Relaxed structures: AlN/Al0.8125Ga0.1875N on Al0.1875Ga0.8125N(0001)

Each layer is strained to the substrate's lattice, and an alloy is one quasirandom cell.

A superlattice of the two layers (Al45Ga3N48), relaxed in r2SCAN:
96
Lattice="6.334 0 0 -3.167 5.4854 0 0 0 29.637" pbc="T T T"
N 0.001 1.829 0.631
N 3.167 1.828 0.629
N -1.582 4.572 0.631
N 1.583 4.571 0.627
Al 1.584 0.915 1.189
Al 4.75 0.914 1.187
Al 0.001 3.657 1.19
Al 3.167 3.657 1.187
N 1.584 0.914 3.091
N 4.751 0.914 3.089
N 0 3.657 3.091
N 3.167 3.657 3.089
Al 0 1.828 3.647
Al 3.167 1.829 3.647
Al -1.584 4.571 3.647
Al 1.584 4.571 3.647
N 3.167 1.829 5.55
N 0 1.828 5.55
N -1.583 4.571 5.55
N 1.584 4.571 5.55
Al 1.584 0.914 6.108
Al 4.751 0.914 6.108
Al 0 3.657 6.108
Al 3.167 3.657 6.108
N 1.584 0.914 8.01
N 4.751 0.914 8.01
N 0 3.657 8.01
N 3.167 3.657 8.01
Al 0 1.828 8.568
Al 3.167 1.829 8.567
Al -1.583 4.571 8.568
Al 1.584 4.571 8.567
N 0 1.829 10.47
N 3.167 1.829 10.47
N -1.584 4.571 10.47
N 1.584 4.571 10.47
Al 1.583 0.914 11.028
Al 4.751 0.914 11.028
Al 0 3.657 11.028
Al 3.167 3.657 11.028
N 1.583 0.914 12.93
N 4.75 0.914 12.93
N 0 3.657 12.93
N 3.166 3.657 12.93
Al 0 1.829 13.488
Al 3.167 1.828 13.485
Al -1.584 4.571 13.488
Al 1.583 4.571 13.487
N -0.001 1.829 15.389
N 3.167 1.828 15.386
N -1.584 4.571 15.389
N 1.583 4.571 15.39
Al 1.585 0.915 15.946
Al 4.748 0.914 15.947
Al 0 3.657 15.95
Al 3.166 3.655 15.947
N 1.585 0.915 17.846
N 4.747 0.915 17.85
N 0 3.657 17.853
N 3.166 3.654 17.85
Al 0.001 1.825 18.404
Al 3.165 1.827 18.415
Al -1.586 4.573 18.404
Al 1.584 4.572 18.407
N 0.001 1.788 20.303
N 3.164 1.827 20.329
N -1.617 4.592 20.303
N 1.615 4.59 20.311
Al 1.58 0.912 20.892
Al 4.752 0.916 20.882
Ga -0.004 3.655 20.897
Al 3.169 3.657 20.882
N 1.548 0.894 22.807
N 4.786 0.936 22.787
N 3.203 3.677 22.787
N -0.035 3.637 22.868
Al 0.002 1.822 23.409
Ga 3.167 1.829 23.401
Al -1.588 4.576 23.409
Ga 1.59 4.575 23.409
N 0 1.824 25.322
N -1.587 4.573 25.322
N 3.168 1.829 25.375
N 1.587 4.573 25.38
Al 1.579 0.912 25.901
Al 4.756 0.917 25.911
Al -0.005 3.654 25.893
Al 3.172 3.66 25.911
N 1.581 0.913 27.805
N 4.753 0.917 27.811
N -0.003 3.655 27.8
N 3.17 3.658 27.811
Al 0.001 1.829 28.368
Al 3.167 1.828 28.364
Al -1.582 4.571 28.368
Al 1.583 4.571 28.36
